Relaxed point defects in Zn2TeSe (P-4m2)

Each is one defect in a periodic cell, named by the atoms that it adds and removes. Nearby atoms may have rearranged, and its site needn't be the most stable one. Unless it was free, the lattice is the bulk crystal's, which may come from another functional.

Bi in place of one Te atom (BiSe12Te11Zn24, charge +1, atomic moments summing to 1.4 μB), relaxed in r2SCAN+rVV10:
48
Lattice="-4.1522 -8.3044 -5.8471 4.1522 -8.3044 5.8471 -8.3044 4.1522 5.8471" pbc="T T T"
Se -2.036 -10.394 -2.862
Se -6.26 -6.212 -2.87
Se -2.036 -6.2 -2.86
Zn -2.052 -12.486 -1.543
Zn -6.241 -8.295 -1.531
Zn -2.062 -8.297 -1.546
Zn -6.289 -4.13 -1.531
Zn -2.121 -4.112 -1.533
Te -4.138 -12.461 0
Te -4.148 -8.293 0.005
Bi -12.447 -4.15 0.012
Te -8.421 -4.147 0.016
Te -4.204 -4.142 0.031
Te -0.016 -4.065 0.003
Zn -0.018 -10.425 1.547
Zn -0.02 -6.202 1.549
Zn -4.135 -10.379 1.551
Zn -8.315 -6.239 1.574
Zn -4.169 -6.232 1.589
Zn -8.313 -2.059 1.574
Zn -4.163 -2.066 1.595
Zn 0.009 -14.497 1.752
Zn 0.001 -2.104 1.757
Se -2.066 -10.4 2.915
Se -6.231 -10.348 2.858
Se -6.245 -6.223 2.923
Se -2.067 -6.228 2.916
Se -6.245 -2.063 2.926
Se -2.109 -2.077 2.981
Zn -6.196 -12.454 4.077
Zn 2.091 -8.305 4.078
Zn -6.18 -8.301 4.246
Zn -1.998 -8.314 4.246
Zn -2.068 -4.176 4.295
Zn -6.216 -4.146 4.261
Zn -6.239 0.01 4.27
Te -8.255 -8.393 5.837
Te -4.092 -8.33 5.802
Te 0.114 -8.318 5.825
Te -4.153 -4.162 5.837
Te -4.178 0.017 5.839
Te -8.285 -4.156 5.85
Zn -4.147 -6.262 7.361
Zn 0.024 -6.235 7.394
Zn -4.16 -2.069 7.366
Se -6.224 -6.272 8.703
Se -2.071 -6.266 8.707
Se -6.23 -2.036 8.71

Bi in place of one Te atom (BiSe12Te11Zn24, charge +3), relaxed in r2SCAN+rVV10:
48
Lattice="-4.1522 -8.3044 -5.8471 4.1522 -8.3044 5.8471 -8.3044 4.1522 5.8471" pbc="T T T"
Zn -4.134 -6.163 -3.934
Se -2.022 -10.406 -2.768
Se -6.272 -6.209 -2.818
Se -2.024 -6.161 -2.76
Zn -2.025 -12.532 -1.498
Zn -6.238 -8.302 -1.483
Zn -2.048 -8.288 -1.478
Zn -6.385 -4.111 -1.517
Zn -2.197 -4.061 -1.457
Te -4.109 -12.458 0.01
Te -4.144 -8.269 0.024
Te -0.031 -3.979 0.016
Bi -12.276 -4.134 0.077
Te -8.674 -4.128 0.077
Te -4.309 -4.134 0.077
Zn -4.077 -10.362 1.537
Zn 0.002 -10.458 1.558
Zn -8.348 -6.253 1.623
Zn -4.16 -6.236 1.634
Zn 0.001 -6.177 1.569
Zn -4.15 -2.071 1.648
Zn -8.346 -2.003 1.622
Zn 0.024 -2.137 1.9
Se -6.21 -10.329 2.785
Se -2.036 -10.405 2.925
Se -6.26 -6.224 2.926
Se -2.03 -6.224 2.92
Se -6.26 -2.053 2.927
Se -2.098 -2.073 3.023
Zn -6.232 -12.474 3.849
Zn 2.105 -8.321 3.96
Zn -6.125 -8.315 4.219
Zn -1.898 -8.308 4.239
Zn -2.036 -4.197 4.318
Zn -6.215 -4.145 4.254
Zn -6.256 0.016 4.263
Te -8.191 -8.487 5.846
Te -4.023 -8.358 5.759
Te 0.278 -8.34 5.84
Te -4.143 -4.163 5.81
Te -4.203 0.049 5.832
Te -8.254 -4.156 5.877
Zn -4.132 -6.285 7.293
Zn -4.143 -2.06 7.313
Zn 0.078 -6.235 7.378
Se -2.053 -6.315 8.625
Se -6.181 -6.305 8.678
Se -6.185 -2.031 8.692

Bi in place of one Te atom (BiSe12Te11Zn24, charge +2, atomic moments summing to 0.7 μB), relaxed in r2SCAN+rVV10:
48
Lattice="-4.1522 -8.3044 -5.8471 4.1522 -8.3044 5.8471 -8.3044 4.1522 5.8471" pbc="T T T"
Zn -4.132 -6.219 -4.002
Se -2.01 -10.385 -2.826
Se -6.256 -6.214 -2.85
Se -2.013 -6.199 -2.824
Zn -2.05 -12.503 -1.537
Zn -6.234 -8.298 -1.509
Zn -2.046 -8.294 -1.497
Zn -6.279 -4.115 -1.519
Zn -2.127 -4.09 -1.516
Te -4.122 -12.458 0.003
Te -4.144 -8.286 0.02
Te -8.41 -4.139 0.026
Te -0.004 -3.981 0.003
Te -4.203 -4.142 0.051
Zn -4.119 -10.377 1.556
Zn -0.007 -10.445 1.56
Zn -8.308 -6.236 1.581
Zn -4.165 -6.236 1.616
Zn -0.011 -6.176 1.566
Zn -4.157 -2.062 1.616
Zn -8.303 -2.049 1.588
Zn 0.024 -2.087 1.849
Se -6.218 -10.357 2.851
Se -2.05 -10.401 2.913
Se -6.248 -6.236 2.936
Se -2.051 -6.222 2.917
Se -6.24 -2.058 2.938
Se -2.098 -2.073 2.998
Zn -6.171 -12.458 4.073
Zn 2.076 -8.309 4.076
Zn -6.168 -8.323 4.247
Zn -1.983 -8.311 4.247
Zn -6.204 -4.15 4.257
Zn -2.052 -4.186 4.312
Zn -6.224 0.019 4.267
Bi -8.287 -12.452 5.838
Te -8.246 -8.472 5.844
Te -4.08 -8.333 5.798
Te 0.124 -8.322 5.834
Te -4.143 -4.16 5.831
Te -4.175 0.02 5.848
Te -8.257 -4.153 5.867
Zn -4.13 -6.26 7.356
Zn 0.038 -6.232 7.396
Zn -4.144 -2.072 7.363
Se -6.21 -6.277 8.693
Se -2.057 -6.265 8.7
Se -6.218 -2.038 8.704

Bi in place of one Te atom (BiSe24Te23Zn48, charge -1), relaxed in r2SCAN+rVV10:
96
Lattice="8.3044 0 -11.6941 4.1522 12.4567 -5.8471 8.3044 4.1522 11.6941" pbc="T T T"
Zn 10.374 8.291 -13.263
Zn 14.53 12.449 -13.302
Zn 10.376 12.453 -13.297
Te 8.306 4.174 -11.683
Te 12.46 8.301 -11.693
Te 12.456 12.459 -11.715
Zn 8.294 2.051 -10.138
Zn 8.301 6.239 -10.126
Zn 12.451 6.226 -10.123
Zn 8.303 10.381 -10.135
Zn 12.459 10.391 -10.134
Zn 16.607 14.512 -10.137
Se 10.389 2.098 -8.753
Se 10.38 6.235 -8.764
Se 6.251 10.367 -8.788
Se 10.387 10.39 -8.78
Se 14.537 10.386 -8.773
Zn 6.22 4.156 -7.423
Zn 10.402 4.156 -7.408
Zn 6.218 8.315 -7.421
Zn 10.375 8.318 -7.423
Zn 14.541 8.31 -7.414
Zn 6.206 12.459 -7.409
Zn 10.403 12.461 -7.407
Zn 14.555 12.464 -7.411
Te 4.161 0.001 -5.853
Te 8.307 4.157 -5.853
Te 12.453 8.314 -5.859
Te 8.334 12.461 -5.855
Te 12.47 4.158 -5.833
Te 4.162 8.28 -5.837
Te 8.3 8.31 -5.85
Bi 4.157 12.452 -5.846
Te 12.481 12.464 -5.842
Te 16.625 12.46 -5.847
Zn 4.152 2.081 -4.287
Zn 8.302 2.074 -4.29
Zn 4.143 6.219 -4.279
Zn 8.301 6.235 -4.28
Zn 12.461 6.244 -4.276
Zn 4.146 10.401 -4.288
Zn 8.299 10.396 -4.28
Zn 12.46 10.385 -4.276
Zn 16.608 10.385 -4.278
Zn 12.455 14.538 -4.268
Zn 16.615 14.544 -4.276
Se 2.1 2.091 -2.942
Se 6.233 2.074 -2.93
Se 10.376 2.074 -2.931
Se 2.073 6.22 -2.922
Se 6.226 6.227 -2.921
Se 10.377 6.233 -2.924
Se 14.516 6.251 -2.935
Se 6.244 10.349 -2.915
Se 10.386 10.379 -2.925
Se 14.533 10.383 -2.924
Se 14.531 14.535 -2.921
Se 18.667 14.503 -2.906
Zn 2.063 4.14 -1.57
Zn 6.213 4.149 -1.574
Zn 10.366 4.152 -1.566
Zn 14.56 4.153 -1.558
Zn 6.248 8.303 -1.559
Zn 10.396 8.308 -1.563
Zn 14.551 8.303 -1.563
Zn 10.388 12.456 -1.569
Zn 14.535 12.459 -1.57
Te 4.144 4.147 0.002
Te 8.284 4.15 0
Te 12.429 4.149 -0.011
Te 8.32 8.293 0.014
Te 12.466 8.3 0.007
Te 8.296 12.445 -0.02
Te 12.459 12.457 0.003
Te 16.607 12.458 -0.001
Zn 4.138 2.065 1.576
Zn 8.302 6.222 1.581
Zn 12.452 6.212 1.571
Zn 8.31 10.385 1.567
Zn 12.455 10.38 1.572
Zn 12.457 14.525 1.599
Se 6.228 2.077 2.928
Se 6.224 6.227 2.931
Se 10.374 6.223 2.931
Se 14.51 6.246 2.936
Se 10.379 10.38 2.926
Se 14.531 10.384 2.923
Se 10.356 14.514 2.905
Zn 6.243 4.151 4.29
Zn 10.385 4.15 4.286
Zn 10.382 8.304 4.278
Zn 10.407 12.467 4.281
Te 12.458 8.301 5.842
Te 8.313 4.146 5.864
Te 8.307 8.299 5.852
Zn 8.307 6.225 7.444

Bi in place of one Te atom (BiSe24Te23Zn48, atomic moments summing to 0.7 μB), relaxed in r2SCAN+rVV10:
96
Lattice="8.3044 0 -11.6941 4.1522 12.4567 -5.8471 8.3044 4.1522 11.6941" pbc="T T T"
Se 10.367 10.387 -14.589
Zn 10.388 8.284 -13.26
Zn 10.369 12.471 -13.239
Zn 14.554 12.461 -13.242
Te 8.301 4.048 -11.688
Te 12.466 8.307 -11.694
Te 8.296 12.454 -11.683
Te 12.461 12.459 -11.695
Zn 8.326 10.341 -10.156
Zn 8.297 6.166 -10.125
Zn 12.451 6.23 -10.121
Zn 12.462 10.385 -10.12
Zn 16.597 14.523 -10.129
Zn 8.274 2.009 -9.994
Se 6.225 6.229 -8.768
Se 10.372 6.219 -8.774
Se 6.263 10.344 -8.822
Se 10.385 10.382 -8.78
Se 14.538 10.383 -8.766
Se 10.397 2.075 -8.746
Zn 6.282 12.412 -7.458
Zn 6.218 4.177 -7.393
Zn 10.392 4.161 -7.401
Zn 6.24 8.317 -7.428
Zn 10.369 8.309 -7.431
Zn 14.533 8.304 -7.417
Zn 10.409 12.459 -7.413
Zn 14.549 12.461 -7.411
Te 12.444 8.312 -5.866
Te 8.342 12.461 -5.853
Te 4.145 4.2 -5.834
Te 8.307 4.154 -5.844
Te 12.462 4.152 -5.84
Te 8.303 8.307 -5.848
Te 4.16 8.408 -5.841
Te 12.479 12.46 -5.839
Te 16.622 12.455 -5.841
Zn 4.156 2.094 -4.284
Zn 8.303 2.078 -4.273
Zn 8.304 6.236 -4.277
Zn 12.439 6.243 -4.293
Zn 4.145 6.286 -4.274
Zn 8.321 10.392 -4.287
Zn 12.456 10.377 -4.278
Zn 16.602 10.375 -4.278
Zn 12.455 14.538 -4.272
Zn 16.604 14.54 -4.28
Zn 4.185 10.426 -4.139
Se 14.502 6.247 -2.961
Se 2.09 2.071 -2.939
Se 6.229 2.079 -2.925
Se 10.376 2.075 -2.922
Se 6.226 6.242 -2.927
Se 10.375 6.232 -2.924
Se 6.28 10.375 -2.881
Se 10.388 10.376 -2.921
Se 14.533 10.363 -2.922
Se 14.534 14.525 -2.919
Zn 2.076 4.13 -1.578
Zn 6.211 4.158 -1.579
Zn 10.352 4.155 -1.571
Zn 14.495 4.174 -1.602
Zn 10.393 8.304 -1.566
Zn 14.53 8.283 -1.576
Zn 14.532 12.443 -1.576
Zn 10.392 12.455 -1.571
Zn 6.256 8.292 -1.546
Te 12.42 4.147 -0.009
Te 4.142 4.157 -0.001
Te 8.279 4.153 -0.001
Te 8.327 8.299 0.02
Te 12.464 8.299 0.007
Te 8.321 12.446 0.008
Te 16.615 12.397 -0.015
Te 12.462 12.454 0.002
Zn 4.157 2.077 1.566
Zn 8.299 6.222 1.582
Zn 12.436 6.212 1.56
Zn 8.313 10.38 1.587
Zn 12.454 10.38 1.571
Zn 12.453 14.533 1.578
Se 6.228 2.076 2.927
Se 6.221 6.226 2.927
Se 10.375 6.224 2.932
Se 10.39 10.386 2.937
Se 10.36 14.53 2.905
Se 14.482 6.247 2.969
Zn 10.382 4.146 4.279
Zn 6.234 4.153 4.282
Zn 10.381 8.303 4.278
Zn 10.386 12.476 4.272
Te 8.303 8.298 5.846
Te 8.307 4.15 5.852
Zn 8.3 6.226 7.426
Se 10.377 10.373 8.771
Bi 8.311 4.16 11.612
